Relaxed structures from a DFT study of N on O's site in amorphous In-Ga-Zn oxide (In:Ga:Zn = 4:2:3)

They can include metastable forms and reference structures, such as a clean host or a free molecule. Learned potentials proposed many of the starting structures, and made any amorphous part.

A periodic cell (Ga16In32NO95Zn24, charge -1), relaxed in HSE06:
168
Lattice="13.0345 0 0 0 13.0345 0 0 0 13.0345" pbc="T T T"
Zn 8.809 0.053 0.003
In 11.704 2.74 0.052
In 12.574 6.443 0.104
O 12.851 4.434 0.304
O 10.786 7.694 0.285
In 8.219 4.19 0.369
O 0.096 1.245 0.597
O 5.787 0.302 0.767
O 7.673 8.48 0.752
In 3.266 5.574 0.906
Zn 9.084 7.048 0.911
O 8.114 11.47 0.887
O 6.347 3.363 0.998
Zn 1.723 8.503 1.332
In 12.039 12.513 1.319
O 4.821 9.998 1.467
O 3.06 0.837 1.601
O 8.374 1.271 1.555
Zn 11.401 9.013 1.587
Ga 6.617 1.647 1.651
O 12.435 10.551 1.709
In 6.153 11.524 1.725
O 12.994 7.606 1.831
Ga 1.328 1.213 2.017
O 8.648 5.46 2.038
O 11.091 3.042 2.073
O 3.004 7.249 2.16
O 2.066 10.095 2.28
O 3.528 4.326 2.474
Zn 5.319 3.901 2.604
Zn 7.798 9.019 2.649
Zn 9.2 11.379 2.635
O 9.831 9.427 2.744
O 0.498 12.73 2.83
In 9.781 1.754 2.971
O 10.511 12.766 3.005
Zn 12.604 3.501 3.092
Zn 3.701 10.371 3.227
Ga 0.71 10.902 3.179
Zn 4.08 0.737 3.311
O 5.715 1.912 3.252
N 1.152 2.489 3.302
O 7.409 10.829 3.329
O 4.894 11.981 3.438
Ga 7.783 5.698 3.624
In 0.094 6.927 3.776
O 7.407 7.535 3.757
Ga 3.303 7.553 3.93
O 6.265 4.764 4.043
In 2.48 3.908 4.201
O 0.471 4.984 4.17
O 8.492 2.875 4.308
O 4.402 8.918 4.465
O 12.667 10.046 4.516
In 10.707 9.337 4.648
O 11.351 7.342 4.679
O 1.597 7.903 4.731
O 2.173 11.027 4.725
Zn 6.148 11.196 4.746
Zn 1.021 1.278 4.806
O 10.944 1.868 4.791
O 3.064 0.922 4.945
O 3.374 5.995 4.939
In 6.468 2.604 5.103
In 11.153 12.852 5.236
O 8.547 5.753 5.312
O 9.921 11.148 5.322
Ga 9.919 3.26 5.429
O 4.267 3.352 5.404
O 11.078 4.68 5.521
Ga 7.574 7.89 5.562
Zn 3.305 12.194 5.692
Ga 10.238 6.387 5.804
O 0.045 0.052 5.88
In 5.12 5.301 5.871
In 1.251 9.617 5.873
O 7.011 9.697 5.936
O 1.476 3.084 6.027
O 9.349 8.311 6.065
O 6.916 0.887 6.256
In 13.011 4.445 6.319
O 5.003 11.407 6.35
O 6.105 7.172 6.474
In 4.998 9.135 6.535
Zn 2.461 6.722 6.615
In 3.183 2.1 6.808
O 6.502 3.893 6.789
In 8.608 10.724 6.833
O 2.931 8.676 7.008
O 10.277 0.145 7.182
O 9.276 3.22 7.167
Zn 8.119 5.053 7.2
O 0.757 6.109 7.242
O 2.898 0.01 7.511
In 8.491 1.175 7.646
O 3.914 5.686 7.649
O 9.771 6.197 7.608
O 0.484 10.504 7.583
In 0.955 12.494 7.651
In 5.621 12.895 7.693
O 4.867 1.885 8.126
O 12.229 3.777 8.202
O 7.762 12.163 8.189
Ga 9.895 7.946 8.331
O 11.728 8.021 8.475
O 9.249 9.717 8.467
Ga 6.089 3.355 8.591
Ga 10.483 3.581 8.591
O 5.137 9.319 8.711
Ga 11.171 0.368 8.794
O 2.332 2.737 8.753
Zn 2.878 4.616 8.931
O 7.049 5.165 8.853
O 12.955 0.664 8.957
In 3.046 8.962 9.07
Zn 12.848 9.498 9.054
O 7.296 2.045 9.189
Zn 0.435 2.633 9.23
In 5.263 6.275 9.191
In 0.026 6.501 9.2
O 10.166 1.821 9.283
O 1.222 8.188 9.717
O 5.11 12.521 9.677
Zn 3.713 1.883 9.844
O 4.787 4.167 9.806
O 2.378 10.761 9.923
In 8.776 11.241 9.934
O 10.703 12.036 9.886
O 9.658 4.28 10.016
O 1.369 5.095 10.008
O 3.706 7.247 10.091
O 9.398 7.516 10.077
Ga 6.049 9.15 10.291
In 8.313 5.792 10.422
O 6.611 7.343 10.445
Ga 3.511 12.053 10.442
Zn 6.387 0.611 10.659
In 8.759 2.438 10.787
O 12.335 9.84 10.917
O 7.241 10.354 10.93
O 2.626 0.603 11.021
O 12.168 6.697 11.134
O 8.184 0.361 11.216
O 0.086 2.548 11.222
In 10.865 8.34 11.236
Zn 2.233 7.415 11.302
O 5.008 1.792 11.426
O 7.289 3.828 11.498
Zn 1.129 10.394 11.542
Ga 11.397 11.463 11.534
Zn 0.713 0.73 11.609
O 9.891 10.211 11.693
In 1.315 4.19 11.847
O 5.131 8.934 11.91
In 5.228 3.856 11.951
O 0.129 11.999 12.014
O 3.951 11.652 12.213
O 8.165 6.12 12.49
O 2.294 9.147 12.538
O 9.717 2.93 12.607
O 3.185 3.801 12.59
In 6.323 7.335 12.611
O 1.68 6.293 12.743
Zn 8.201 10.018 12.651
In 3.934 0.651 12.832
O 10.708 12.736 12.812
Ga 3.965 9.943 12.907
O 5.12 5.759 12.994
